Relaxed structures from a DFT study of Ni on Mo's site in free-standing monolayer 2H-MoSe2

They can include metastable forms and reference structures, such as a clean host or a free molecule. Learned potentials proposed many of the starting structures, and made any amorphous part.

A slab (Mo35NiSe72, charge -1, net moment 5 μB), relaxed in HSE06:
108
Lattice="19.6876 0 0 -9.8438 17.05 0 0 0 19" pbc="T T F"
Se -1.642 4.768 7.838
Se 1.642 4.767 7.838
Se -3.281 7.586 7.848
Se 0 7.591 7.849
Se 3.281 7.586 7.848
Se -4.915 10.415 7.848
Se -1.638 10.421 7.848
Se 1.638 10.421 7.848
Se 4.915 10.416 7.848
Se -6.536 13.244 7.839
Se 6.536 13.245 7.839
Se -3.27 13.255 7.85
Se 0 13.258 7.848
Se 3.27 13.255 7.849
Se -4.894 16.088 7.839
Se -1.634 16.099 7.848
Se 1.634 16.099 7.848
Se 4.894 16.088 7.838
Se 0 1.92 7.875
Se 3.269 1.888 7.86
Se 6.562 1.892 7.851
Se 9.844 1.894 7.851
Se 13.126 1.892 7.852
Se 16.419 1.887 7.861
Se 4.919 4.737 7.851
Se 8.202 4.735 7.852
Se 11.485 4.736 7.852
Se 14.768 4.737 7.852
Se 6.562 7.578 7.851
Se 9.844 7.579 7.851
Se 13.125 7.578 7.851
Se 8.201 10.421 7.851
Se 11.486 10.421 7.852
Se 9.844 13.275 7.86
Se -8.18 16.089 7.874
Se 8.182 16.091 7.876
Ni 0.002 0.001 9.5
Mo 4.923 2.842 9.5
Mo 8.204 2.84 9.5
Mo 11.484 2.84 9.5
Mo 14.765 2.842 9.5
Mo -1.653 2.905 9.5
Mo 1.654 2.905 9.5
Mo -3.281 5.699 9.5
Mo 0 5.703 9.5
Mo 3.281 5.699 9.5
Mo 6.561 5.684 9.5
Mo 9.844 5.683 9.5
Mo 13.126 5.684 9.5
Mo -4.92 8.526 9.5
Mo -1.641 8.533 9.5
Mo 1.641 8.533 9.5
Mo 4.92 8.526 9.5
Mo 8.202 8.525 9.5
Mo 11.486 8.525 9.5
Mo -6.549 11.358 9.5
Mo -3.275 11.362 9.5
Mo 0 11.367 9.5
Mo 3.275 11.362 9.5
Mo 6.549 11.359 9.5
Mo 9.844 11.366 9.5
Mo -8.155 14.165 9.5
Mo -4.905 14.199 9.5
Mo -1.633 14.205 9.5
Mo 1.634 14.204 9.5
Mo 4.905 14.199 9.5
Mo 8.156 14.165 9.5
Mo -6.502 17.03 9.5
Mo -3.267 17.042 9.5
Mo 0 17.048 9.5
Mo 3.268 17.042 9.5
Mo 6.501 17.029 9.5
Se 0 1.921 11.125
Se 3.269 1.888 11.139
Se 6.562 1.892 11.148
Se 9.844 1.894 11.149
Se 13.126 1.892 11.149
Se 16.419 1.887 11.139
Se 4.919 4.737 11.148
Se 8.202 4.736 11.148
Se 11.485 4.736 11.148
Se 14.768 4.737 11.148
Se 6.562 7.578 11.149
Se 9.844 7.579 11.148
Se 13.125 7.578 11.149
Se 8.201 10.421 11.148
Se 11.486 10.421 11.148
Se 9.844 13.275 11.139
Se -8.18 16.089 11.125
Se 8.182 16.091 11.124
Se -1.642 4.768 11.161
Se 1.642 4.767 11.161
Se -3.281 7.586 11.152
Se 0 7.591 11.15
Se 3.281 7.586 11.152
Se -4.915 10.415 11.152
Se -1.638 10.421 11.152
Se 1.638 10.421 11.152
Se 4.915 10.415 11.152
Se -6.536 13.244 11.161
Se 6.537 13.245 11.161
Se -3.27 13.255 11.151
Se 0 13.258 11.152
Se 3.27 13.255 11.15
Se -4.895 16.088 11.161
Se -1.634 16.099 11.152
Se 1.634 16.099 11.152
Se 4.894 16.088 11.162

A slab (Mo35NiSe72, charge -1, net moment 3 μB), relaxed in HSE06:
108
Lattice="19.6876 0 0 -9.8438 17.05 0 0 0 19" pbc="T T F"
Se -1.639 4.763 7.839
Se 1.642 4.774 7.833
Se -3.281 7.585 7.848
Se -0.001 7.591 7.85
Se 3.282 7.587 7.848
Se -4.915 10.416 7.848
Se -1.639 10.42 7.847
Se 1.636 10.42 7.847
Se 4.913 10.414 7.847
Se -6.538 13.249 7.839
Se 6.532 13.24 7.84
Se -3.271 13.254 7.85
Se -0.001 13.257 7.847
Se 3.266 13.252 7.848
Se -4.888 16.085 7.833
Se -1.632 16.098 7.848
Se 1.632 16.097 7.847
Se 4.889 16.086 7.84
Se 0.009 1.91 7.885
Se 3.272 1.889 7.863
Se 6.565 1.893 7.851
Se 9.846 1.894 7.851
Se 13.127 1.892 7.852
Se 16.419 1.883 7.86
Se 4.922 4.739 7.851
Se 8.205 4.737 7.852
Se 11.487 4.736 7.851
Se 14.771 4.736 7.852
Se 6.564 7.579 7.851
Se 9.846 7.58 7.851
Se 13.127 7.578 7.851
Se 8.202 10.421 7.851
Se 11.487 10.423 7.852
Se 9.84 13.277 7.86
Se -8.186 16.102 7.884
Se 8.155 16.075 7.861
Mo 4.928 2.845 9.5
Mo 8.206 2.84 9.5
Mo 11.486 2.841 9.5
Mo 14.767 2.84 9.5
Mo -1.655 2.901 9.5
Mo 1.662 2.922 9.5
Mo -3.279 5.699 9.5
Mo 0.003 5.702 9.5
Mo 3.282 5.701 9.5
Mo 6.563 5.686 9.5
Mo 9.846 5.684 9.5
Mo 13.128 5.684 9.5
Mo -4.919 8.526 9.5
Mo -1.642 8.533 9.5
Mo 1.641 8.533 9.5
Mo 4.92 8.526 9.5
Mo 8.203 8.526 9.5
Mo 11.487 8.526 9.5
Mo -6.548 11.361 9.5
Mo -3.275 11.362 9.5
Mo -0.001 11.366 9.5
Mo 3.273 11.361 9.5
Mo 6.546 11.355 9.5
Mo 9.843 11.368 9.5
Mo -8.159 14.166 9.5
Mo -4.904 14.201 9.5
Mo -1.634 14.204 9.5
Mo 1.632 14.203 9.5
Mo 4.899 14.195 9.5
Mo 8.151 14.166 9.5
Mo -6.482 17.028 9.5
Mo -3.266 17.042 9.5
Mo 0 17.048 9.5
Mo 3.264 17.041 9.5
Mo 6.501 17.025 9.5
Ni 9.779 17.015 9.501
Se 0.009 1.911 11.116
Se 3.272 1.889 11.137
Se 6.565 1.892 11.148
Se 9.846 1.894 11.149
Se 13.127 1.891 11.148
Se 16.419 1.883 11.139
Se 4.922 4.739 11.149
Se 8.205 4.737 11.148
Se 11.487 4.736 11.148
Se 14.771 4.736 11.147
Se 6.564 7.579 11.149
Se 9.845 7.58 11.148
Se 13.127 7.578 11.149
Se 8.202 10.422 11.148
Se 11.487 10.423 11.147
Se -3.27 13.254 11.15
Se 9.84 13.277 11.139
Se -8.186 16.103 11.114
Se 8.155 16.075 11.139
Se -1.639 4.763 11.161
Se 1.642 4.774 11.167
Se -3.281 7.585 11.152
Se -0.001 7.591 11.15
Se 3.282 7.587 11.152
Se -4.915 10.416 11.152
Se -1.639 10.42 11.152
Se 1.636 10.42 11.152
Se 4.913 10.414 11.152
Se -6.539 13.249 11.161
Se 6.532 13.241 11.159
Se -0.001 13.257 11.152
Se 3.267 13.252 11.151
Se -4.888 16.085 11.167
Se -1.632 16.098 11.152
Se 1.632 16.097 11.152
Se 4.889 16.086 11.159

A slab (Mo35NiSe72, charge -1, net moment 3 μB), relaxed in HSE06:
108
Lattice="19.6876 0 0 -9.8438 17.05 0 0 0 19" pbc="T T F"
Se -1.643 4.774 7.835
Se 1.639 4.764 7.839
Se -3.282 7.587 7.848
Se 0 7.591 7.85
Se 3.281 7.585 7.848
Se -4.913 10.414 7.848
Se -1.637 10.42 7.847
Se 1.638 10.421 7.848
Se 4.915 10.416 7.848
Se -6.532 13.241 7.841
Se 6.537 13.248 7.839
Se -3.267 13.253 7.849
Se 0.001 13.257 7.847
Se 3.27 13.254 7.85
Se -4.889 16.086 7.841
Se -1.633 16.098 7.848
Se 1.632 16.099 7.848
Se 4.888 16.086 7.833
Se -0.009 1.913 7.885
Se 3.268 1.883 7.861
Se 6.561 1.892 7.852
Se 9.841 1.895 7.851
Se 13.122 1.893 7.851
Se 16.415 1.891 7.863
Se 4.917 4.736 7.853
Se 8.2 4.736 7.852
Se 11.483 4.737 7.852
Se 14.765 4.739 7.852
Se 6.561 7.579 7.851
Se 9.842 7.58 7.852
Se 13.124 7.58 7.851
Se 8.201 10.424 7.853
Se 11.486 10.422 7.852
Se 9.847 13.278 7.86
Se -8.158 16.076 7.864
Se 8.184 16.101 7.884
Mo 4.92 2.84 9.5
Mo 8.202 2.841 9.5
Mo 11.481 2.841 9.5
Mo 14.759 2.845 9.5
Mo -1.662 2.921 9.501
Mo 1.655 2.903 9.5
Mo -3.283 5.701 9.5
Mo -0.003 5.703 9.5
Mo 3.279 5.699 9.5
Mo 6.559 5.684 9.5
Mo 9.841 5.685 9.5
Mo 13.124 5.686 9.5
Mo -4.921 8.527 9.5
Mo -1.641 8.533 9.5
Mo 1.641 8.533 9.5
Mo 4.919 8.527 9.5
Mo 8.201 8.527 9.5
Mo 11.484 8.526 9.5
Mo -6.547 11.356 9.5
Mo -3.273 11.361 9.5
Mo 0.001 11.366 9.5
Mo 3.275 11.362 9.5
Mo 6.547 11.361 9.5
Mo 9.845 11.369 9.5
Mo -8.151 14.166 9.5
Mo -4.9 14.195 9.5
Mo -1.632 14.204 9.5
Mo 1.633 14.205 9.5
Mo 4.904 14.201 9.5
Mo 8.158 14.166 9.5
Ni -9.784 17.018 9.502
Mo -6.5 17.025 9.5
Mo -3.264 17.041 9.5
Mo -0.001 17.048 9.5
Mo 3.265 17.042 9.5
Mo 6.482 17.029 9.5
Se -0.009 1.913 11.116
Se 3.268 1.883 11.139
Se 6.561 1.892 11.149
Se 9.842 1.895 11.149
Se 13.121 1.893 11.149
Se 16.415 1.891 11.137
Se 4.917 4.736 11.148
Se 8.2 4.736 11.149
Se 11.483 4.737 11.148
Se 14.765 4.739 11.149
Se 6.561 7.579 11.149
Se 9.842 7.58 11.149
Se 13.124 7.58 11.149
Se 8.201 10.424 11.148
Se 11.486 10.422 11.148
Se 9.847 13.278 11.14
Se -8.158 16.076 11.136
Se 8.184 16.101 11.116
Se -1.643 4.774 11.166
Se 1.639 4.764 11.162
Se -3.282 7.587 11.152
Se 0 7.591 11.151
Se 3.281 7.586 11.152
Se -4.913 10.414 11.152
Se -1.637 10.42 11.153
Se 1.638 10.421 11.153
Se 4.915 10.416 11.152
Se -6.532 13.241 11.16
Se 6.537 13.249 11.161
Se -3.267 13.253 11.152
Se 0.001 13.257 11.153
Se 3.27 13.254 11.15
Se -4.89 16.086 11.16
Se -1.632 16.098 11.153
Se 1.632 16.099 11.152
Se 4.887 16.086 11.167

A slab (Mo35NiSe72, charge -2), relaxed in r2SCAN+rVV10:
108
Lattice="19.822 0 0 -9.911 17.1663 0 0 0 19" pbc="T T F"
Se 3.323 1.918 7.691
Se 6.63 1.903 7.74
Se -0.004 2.016 7.664
Se -1.667 4.812 7.714
Se 1.66 4.845 7.693
Se 4.963 4.79 7.74
Se -6.585 13.319 7.719
Se -8.176 16.157 7.668
Se -4.888 16.181 7.693
Se 16.5 1.841 7.816
Se 9.927 1.901 7.776
Se 13.22 1.887 7.802
Se 8.269 4.773 7.768
Se 11.571 4.763 7.784
Se 14.87 4.752 7.788
Se -3.309 7.64 7.765
Se 6.611 7.645 7.776
Se 9.911 7.636 7.784
Se 13.214 7.628 7.778
Se -0.002 7.657 7.754
Se 3.31 7.659 7.758
Se -4.951 10.482 7.765
Se -1.646 10.495 7.763
Se 1.657 10.506 7.775
Se 4.953 10.509 7.791
Se 8.245 10.502 7.803
Se 11.551 10.498 7.788
Se -3.283 13.337 7.755
Se 0.015 13.348 7.774
Se 3.317 13.358 7.813
Se 6.617 13.385 7.85
Se 9.846 13.36 7.812
Se -1.624 16.203 7.758
Se 1.667 16.201 7.791
Se 4.988 16.2 7.847
Se 8.494 16.346 8.139
Ni 0.556 0.327 9.138
Mo 1.657 2.947 9.315
Mo -6.534 17.127 9.316
Mo 4.96 2.863 9.368
Mo 8.261 2.857 9.415
Mo 11.564 2.857 9.443
Mo 18.101 2.948 9.387
Mo -3.288 5.74 9.421
Mo 0.004 5.736 9.389
Mo 3.298 5.739 9.395
Mo 6.606 5.724 9.415
Mo 9.914 5.722 9.433
Mo 13.22 5.724 9.436
Mo -4.951 8.586 9.428
Mo -1.654 8.593 9.419
Mo 1.651 8.593 9.419
Mo 4.951 8.588 9.433
Mo 8.257 8.583 9.444
Mo 11.568 8.584 9.436
Mo -6.585 11.449 9.422
Mo -3.298 11.438 9.419
Mo -0.003 11.443 9.431
Mo 11.589 14.201 9.39
Mo -4.945 14.303 9.389
Mo -1.644 14.3 9.419
Mo -3.294 17.152 9.395
Mo 0.001 17.159 9.433
Mo 14.863 2.852 9.456
Mo 3.293 11.44 9.452
Mo 6.583 11.438 9.468
Mo 9.902 11.442 9.457
Mo 1.643 14.298 9.452
Mo 4.941 14.296 9.504
Mo 3.288 17.147 9.468
Mo 8.239 14.271 9.564
Mo 6.567 17.151 9.564
Se -0.019 1.782 10.838
Se -8.387 16.262 10.837
Se 3.273 1.89 10.971
Se 6.586 1.902 11.046
Se 1.643 4.759 11.043
Se 4.941 4.752 11.046
Se -4.97 16.21 11.044
Se 9.9 1.905 11.085
Se 13.209 1.906 11.111
Se 16.54 1.941 11.12
Se -1.63 4.792 11.08
Se 8.251 4.762 11.075
Se 11.566 4.77 11.091
Se 14.881 4.78 11.087
Se -3.297 7.637 11.082
Se 0.001 7.627 11.062
Se 3.295 7.621 11.074
Se 6.6 7.619 11.086
Se 9.915 7.628 11.092
Se 13.222 7.632 11.09
Se -4.947 10.493 11.083
Se -1.655 10.489 11.083
Se 1.637 10.481 11.093
Se 4.937 10.475 11.112
Se 8.255 10.483 11.111
Se 11.581 10.494 11.088
Se -0.016 13.344 11.093
Se 3.274 13.334 11.127
Se 9.951 13.344 11.126
Se -6.581 13.361 11.078
Se -3.308 13.354 11.062
Se -1.664 16.209 11.073
Se 1.629 16.204 11.111
Se 6.573 13.314 11.174
Se 4.904 16.197 11.176
Se 8.115 16.127 11.336

A slab (Mo35NiSe72, charge -2, net moment 2 μB), relaxed in r2SCAN+rVV10:
108
Lattice="19.822 0 0 -9.911 17.1663 0 0 0 19" pbc="T T F"
Se 3.336 1.924 7.702
Se 0.012 2.047 7.67
Se -1.659 4.851 7.713
Se 1.67 4.86 7.707
Se -6.605 13.329 7.745
Se -8.214 16.167 7.696
Se -4.913 16.191 7.716
Se 6.633 1.906 7.754
Se 9.935 1.901 7.786
Se 13.243 1.885 7.812
Se 14.882 4.741 7.798
Se 4.97 4.794 7.752
Se 8.276 4.771 7.779
Se 11.581 4.758 7.797
Se -3.311 7.648 7.78
Se 6.615 7.643 7.788
Se 9.917 7.63 7.797
Se 13.219 7.622 7.792
Se 0 7.675 7.762
Se 3.313 7.667 7.767
Se -4.958 10.489 7.78
Se -1.653 10.503 7.775
Se 1.651 10.511 7.785
Se 4.951 10.505 7.799
Se 8.247 10.494 7.817
Se 11.554 10.49 7.805
Se -3.298 13.344 7.771
Se 3.306 13.35 7.82
Se 9.847 13.341 7.822
Se 0.005 13.352 7.785
Se -1.635 16.206 7.77
Se 1.661 16.201 7.803
Se 4.968 16.176 7.843
Se 16.553 1.811 7.86
Se 6.611 13.368 7.863
Se 8.435 16.294 8.128
Ni 0.531 0.363 9.167
Mo 1.688 2.959 9.329
Mo -6.553 17.153 9.341
Mo 4.966 2.87 9.384
Mo 8.27 2.857 9.427
Mo -1.648 3.001 9.388
Mo -3.288 5.742 9.433
Mo 6.612 5.724 9.427
Mo 9.922 5.717 9.445
Mo 13.233 5.715 9.449
Mo 0.004 5.76 9.399
Mo 3.306 5.753 9.406
Mo -4.953 8.59 9.443
Mo -1.653 8.602 9.431
Mo 1.653 8.601 9.43
Mo 4.951 8.589 9.444
Mo -6.591 11.45 9.44
Mo -3.305 11.443 9.434
Mo -0.009 11.448 9.442
Mo 11.559 14.209 9.413
Mo -4.958 14.309 9.407
Mo -1.653 14.304 9.432
Mo -3.301 17.157 9.409
Mo -0.003 17.16 9.443
Mo 11.578 2.85 9.453
Mo 14.886 2.845 9.468
Mo 8.261 8.576 9.456
Mo 11.572 8.575 9.451
Mo 3.29 11.436 9.462
Mo 6.577 11.426 9.48
Mo 9.905 11.432 9.474
Mo 1.637 14.295 9.462
Mo 4.926 14.286 9.513
Mo 3.29 17.145 9.477
Mo 8.25 14.232 9.573
Mo 6.548 17.062 9.578
Se 0.001 1.84 10.87
Se -8.414 16.274 10.853
Se 3.286 1.905 10.998
Se 6.593 1.906 11.059
Se 9.909 1.904 11.097
Se 13.23 1.902 11.121
Se 16.595 1.907 11.1
Se -1.621 4.821 11.099
Se 1.653 4.78 11.052
Se 4.947 4.76 11.059
Se 8.257 4.76 11.087
Se 11.576 4.763 11.102
Se 14.895 4.767 11.102
Se -3.297 7.642 11.093
Se 0.004 7.643 11.077
Se 3.297 7.629 11.087
Se 6.602 7.617 11.097
Se 9.919 7.621 11.106
Se 13.228 7.624 11.104
Se -4.951 10.498 11.099
Se -1.66 10.497 11.096
Se 1.632 10.486 11.105
Se 4.932 10.47 11.125
Se 8.253 10.473 11.124
Se 11.583 10.484 11.105
Se -0.024 13.348 11.105
Se 3.263 13.325 11.138
Se -6.597 13.367 11.092
Se -3.317 13.361 11.077
Se -4.983 16.221 11.057
Se -1.671 16.213 11.086
Se 1.623 16.203 11.118
Se 6.565 13.297 11.181
Se 9.947 13.324 11.153
Se 4.873 16.171 11.198
Se 8.096 16.095 11.33

A slab (Mo35NiSe72, charge -2, net moment 4 μB), relaxed in r2SCAN+rVV10:
108
Lattice="19.822 0 0 -9.911 17.1663 0 0 0 19" pbc="T T F"
Se 3.329 1.922 7.84
Se 6.62 1.903 7.848
Se 9.918 1.904 7.845
Se 13.221 1.898 7.846
Se -1.639 4.771 7.833
Se 1.658 4.786 7.826
Se 4.959 4.781 7.848
Se 8.264 4.771 7.846
Se 11.571 4.767 7.847
Se 14.878 4.759 7.848
Se -3.301 7.628 7.844
Se -0.001 7.63 7.846
Se 3.3 7.637 7.839
Se 6.608 7.636 7.845
Se 9.914 7.636 7.847
Se 13.218 7.631 7.845
Se -4.955 10.493 7.844
Se -1.656 10.488 7.841
Se 1.64 10.486 7.841
Se 4.939 10.483 7.841
Se 8.255 10.5 7.846
Se 11.562 10.504 7.848
Se -3.303 13.349 7.846
Se -0.009 13.343 7.841
Se 3.279 13.337 7.841
Se 6.564 13.326 7.832
Se -6.598 13.361 7.834
Se -4.936 16.209 7.826
Se -1.647 16.205 7.84
Se 1.637 16.201 7.841
Se 4.911 16.187 7.832
Se 0.035 1.866 7.907
Se 16.542 1.886 7.857
Se 9.905 13.382 7.856
Se 8.191 16.174 7.855
Se -8.276 16.263 7.905
Mo 3.396 0.036 9.5
Mo 14.874 2.849 9.501
Mo -1.648 2.898 9.501
Mo 1.729 2.922 9.5
Mo 4.974 2.871 9.5
Mo 8.271 2.861 9.5
Mo 11.57 2.856 9.5
Mo -3.291 5.724 9.5
Mo 0.006 5.724 9.5
Mo 3.295 5.744 9.5
Mo 6.613 5.732 9.5
Mo 9.917 5.725 9.5
Mo 13.223 5.722 9.5
Mo -4.952 8.584 9.5
Mo -1.653 8.586 9.5
Mo 1.65 8.587 9.5
Mo 4.948 8.585 9.5
Mo 8.259 8.591 9.5
Mo 11.567 8.59 9.5
Mo -3.301 11.44 9.5
Mo -0.008 11.439 9.5
Mo 3.287 11.435 9.5
Mo 6.581 11.432 9.5
Mo -6.599 11.454 9.5
Mo 9.905 11.456 9.5
Mo -8.226 14.29 9.5
Mo -4.95 14.309 9.5
Mo -1.648 14.301 9.5
Mo 1.635 14.294 9.501
Mo 4.92 14.285 9.501
Mo 8.19 14.259 9.501
Mo -3.288 17.147 9.5
Mo 3.28 17.149 9.501
Mo 6.531 17.127 9.501
Ni 9.751 17.073 9.5
Mo -0.002 17.158 9.5
Se 0.035 1.866 11.094
Se 16.542 1.886 11.145
Se 9.905 13.382 11.145
Se 8.191 16.174 11.147
Se -8.277 16.264 11.093
Se 3.329 1.921 11.159
Se 6.62 1.904 11.152
Se 9.917 1.904 11.155
Se 13.22 1.898 11.155
Se -1.638 4.771 11.168
Se 1.658 4.786 11.174
Se 4.959 4.781 11.152
Se 8.264 4.771 11.154
Se 11.57 4.767 11.154
Se 14.878 4.76 11.153
Se -3.301 7.628 11.157
Se -0.001 7.63 11.154
Se 3.3 7.636 11.161
Se 6.608 7.636 11.155
Se 9.914 7.636 11.154
Se 13.218 7.631 11.155
Se -4.955 10.493 11.157
Se -1.656 10.488 11.159
Se 1.64 10.486 11.16
Se 4.939 10.483 11.16
Se 8.255 10.499 11.155
Se 11.562 10.504 11.153
Se -3.303 13.349 11.154
Se -0.009 13.343 11.16
Se 3.278 13.336 11.16
Se 6.565 13.326 11.169
Se -6.598 13.362 11.167
Se -4.937 16.209 11.174
Se -1.648 16.205 11.161
Se 1.637 16.201 11.16
Se 4.911 16.187 11.17

A slab (Mo35NiSe72, charge -2, net moment 2 μB), relaxed in r2SCAN+rVV10:
108
Lattice="19.822 0 0 -9.911 17.1663 0 0 0 19" pbc="T T F"
Se 3.323 1.919 7.838
Se 6.618 1.897 7.848
Se 9.922 1.898 7.846
Se 13.237 1.892 7.846
Se -1.638 4.796 7.832
Se 1.667 4.81 7.825
Se 4.961 4.774 7.848
Se 8.266 4.761 7.847
Se 11.577 4.757 7.847
Se 14.887 4.751 7.846
Se -3.299 7.635 7.843
Se 0.002 7.645 7.844
Se 3.304 7.641 7.84
Se 6.609 7.625 7.846
Se 9.918 7.622 7.847
Se 13.225 7.619 7.845
Se -4.954 10.491 7.842
Se -1.656 10.495 7.841
Se 1.642 10.491 7.842
Se 4.94 10.477 7.84
Se 8.253 10.478 7.848
Se 11.573 10.482 7.848
Se -0.01 13.346 7.841
Se 3.286 13.335 7.844
Se 6.571 13.309 7.824
Se 9.906 13.328 7.841
Se -6.614 13.357 7.829
Se -3.314 13.354 7.85
Se -4.969 16.211 7.83
Se -1.656 16.205 7.842
Se 1.645 16.2 7.843
Se 4.932 16.18 7.833
Se 16.571 1.872 7.865
Se 0.041 1.956 7.867
Se 8.227 16.144 7.864
Se -8.387 16.283 7.948
Mo 3.347 0.032 9.499
Ni 19.546 0.148 9.497
Mo 11.58 2.846 9.5
Mo 14.893 2.841 9.499
Mo -1.606 2.921 9.499
Mo 1.737 2.946 9.499
Mo 4.971 2.863 9.501
Mo 8.273 2.852 9.501
Mo -3.292 5.731 9.5
Mo 0.009 5.743 9.5
Mo 6.615 5.721 9.502
Mo 9.922 5.712 9.501
Mo 13.232 5.709 9.5
Mo 3.303 5.751 9.501
Mo -4.95 8.583 9.5
Mo -1.651 8.593 9.5
Mo 1.653 8.593 9.501
Mo 4.95 8.581 9.502
Mo 8.26 8.572 9.501
Mo 11.574 8.571 9.501
Mo -6.593 11.448 9.5
Mo -3.304 11.441 9.5
Mo -0.007 11.444 9.501
Mo 3.291 11.432 9.501
Mo 6.577 11.422 9.501
Mo 9.913 11.425 9.5
Mo 8.216 14.183 9.499
Mo 11.561 14.247 9.499
Mo -4.971 14.31 9.5
Mo -1.653 14.301 9.5
Mo 1.639 14.293 9.501
Mo 4.935 14.279 9.5
Mo -3.304 17.146 9.5
Mo 3.297 17.146 9.5
Mo 6.573 17.09 9.499
Mo -0.001 17.155 9.501
Se -8.388 16.283 11.049
Se 16.572 1.872 11.133
Se 0.04 1.955 11.13
Se 8.229 16.146 11.131
Se 3.322 1.918 11.161
Se 6.617 1.897 11.153
Se 9.923 1.897 11.156
Se 13.238 1.892 11.153
Se -1.638 4.795 11.166
Se 1.666 4.809 11.175
Se 4.96 4.773 11.154
Se 8.267 4.76 11.155
Se 11.578 4.756 11.154
Se 14.888 4.75 11.153
Se -3.299 7.634 11.157
Se 0.001 7.644 11.157
Se 3.303 7.641 11.163
Se 6.609 7.625 11.157
Se 9.918 7.622 11.155
Se 13.226 7.619 11.156
Se -4.954 10.492 11.158
Se -1.656 10.494 11.16
Se 1.642 10.491 11.161
Se 4.94 10.477 11.163
Se 8.254 10.479 11.154
Se 11.573 10.483 11.152
Se -0.01 13.347 11.16
Se 3.286 13.336 11.158
Se 6.572 13.31 11.176
Se 9.906 13.329 11.158
Se -6.614 13.358 11.17
Se -3.315 13.354 11.151
Se -4.97 16.211 11.169
Se -1.656 16.205 11.159
Se 1.645 16.2 11.157
Se 4.934 16.181 11.166

A slab (Mo35NiSe72, charge -2, net moment 2 μB), relaxed in HSE06:
108
Lattice="19.6876 0 0 -9.8438 17.05 0 0 0 19" pbc="T T F"
Se 3.318 1.912 7.707
Se 0.005 2.019 7.687
Se -1.647 4.829 7.708
Se 1.658 4.818 7.715
Se -6.538 13.229 7.739
Se -8.15 16.057 7.704
Se -4.873 16.082 7.72
Se 6.592 1.894 7.757
Se 9.869 1.891 7.788
Se 13.152 1.874 7.814
Se 8.222 4.741 7.781
Se 11.503 4.728 7.8
Se 14.782 4.712 7.801
Se 4.938 4.762 7.756
Se -3.287 7.597 7.783
Se 0.003 7.622 7.765
Se 3.29 7.61 7.768
Se 6.572 7.592 7.79
Se 9.851 7.582 7.799
Se 13.131 7.572 7.794
Se -4.918 10.414 7.782
Se -1.639 10.431 7.776
Se 1.64 10.437 7.786
Se 4.915 10.428 7.8
Se 8.194 10.427 7.82
Se 11.478 10.423 7.807
Se -3.268 13.253 7.772
Se 0.006 13.26 7.786
Se 3.279 13.256 7.82
Se 9.78 13.264 7.836
Se -1.621 16.097 7.771
Se 1.646 16.092 7.804
Se 4.916 16.062 7.834
Se 16.442 1.798 7.87
Se 6.553 13.269 7.857
Se 8.34 16.171 8.104
Ni 0.507 0.33 9.179
Mo 1.683 2.929 9.332
Mo -6.498 17.044 9.34
Mo 8.217 2.84 9.422
Mo 11.499 2.832 9.448
Mo 4.937 2.851 9.381
Mo -1.63 3.005 9.385
Mo -3.265 5.706 9.429
Mo 0.004 5.723 9.396
Mo 3.285 5.711 9.402
Mo 6.571 5.687 9.422
Mo 9.856 5.681 9.441
Mo 13.145 5.68 9.445
Mo -4.918 8.532 9.438
Mo -1.639 8.544 9.426
Mo 1.643 8.541 9.425
Mo 4.918 8.526 9.438
Mo 11.496 8.52 9.447
Mo -6.539 11.368 9.435
Mo -3.277 11.365 9.429
Mo -0.007 11.369 9.436
Mo 11.524 14.119 9.402
Mo -4.914 14.209 9.402
Mo -1.637 14.207 9.426
Mo -3.272 17.041 9.404
Mo -0.004 17.046 9.437
Mo 14.781 2.831 9.463
Mo 8.206 8.521 9.451
Mo 6.529 11.345 9.474
Mo 3.265 11.355 9.456
Mo 9.842 11.356 9.468
Mo 1.623 14.197 9.455
Mo 4.883 14.186 9.506
Mo 3.263 17.029 9.471
Mo 8.157 14.135 9.569
Mo 6.478 16.935 9.565
Se -0.003 1.826 10.869
Se -8.329 16.162 10.86
Se 3.272 1.893 10.992
Se 6.553 1.894 11.047
Se 1.643 4.744 11.04
Se 4.917 4.729 11.048
Se -4.939 16.11 11.045
Se 9.843 1.893 11.085
Se 13.139 1.891 11.108
Se 16.485 1.892 11.077
Se 8.204 4.731 11.075
Se 11.498 4.733 11.09
Se 14.795 4.737 11.091
Se -1.609 4.798 11.097
Se -3.273 7.592 11.081
Se 0.006 7.591 11.066
Se 3.275 7.575 11.075
Se 6.56 7.567 11.085
Se 9.853 7.572 11.093
Se 13.139 7.575 11.093
Se -4.912 10.424 11.088
Se -1.645 10.425 11.085
Se 1.622 10.412 11.093
Se 4.896 10.394 11.111
Se 8.199 10.407 11.11
Se 11.507 10.417 11.093
Se 3.236 13.232 11.125
Se 9.884 13.249 11.126
Se -6.536 13.27 11.086
Se -3.288 13.269 11.066
Se -0.022 13.256 11.093
Se -1.656 16.103 11.074
Se 1.609 16.094 11.105
Se 6.502 13.196 11.173
Se 4.825 16.057 11.189
Se 8.021 15.982 11.313
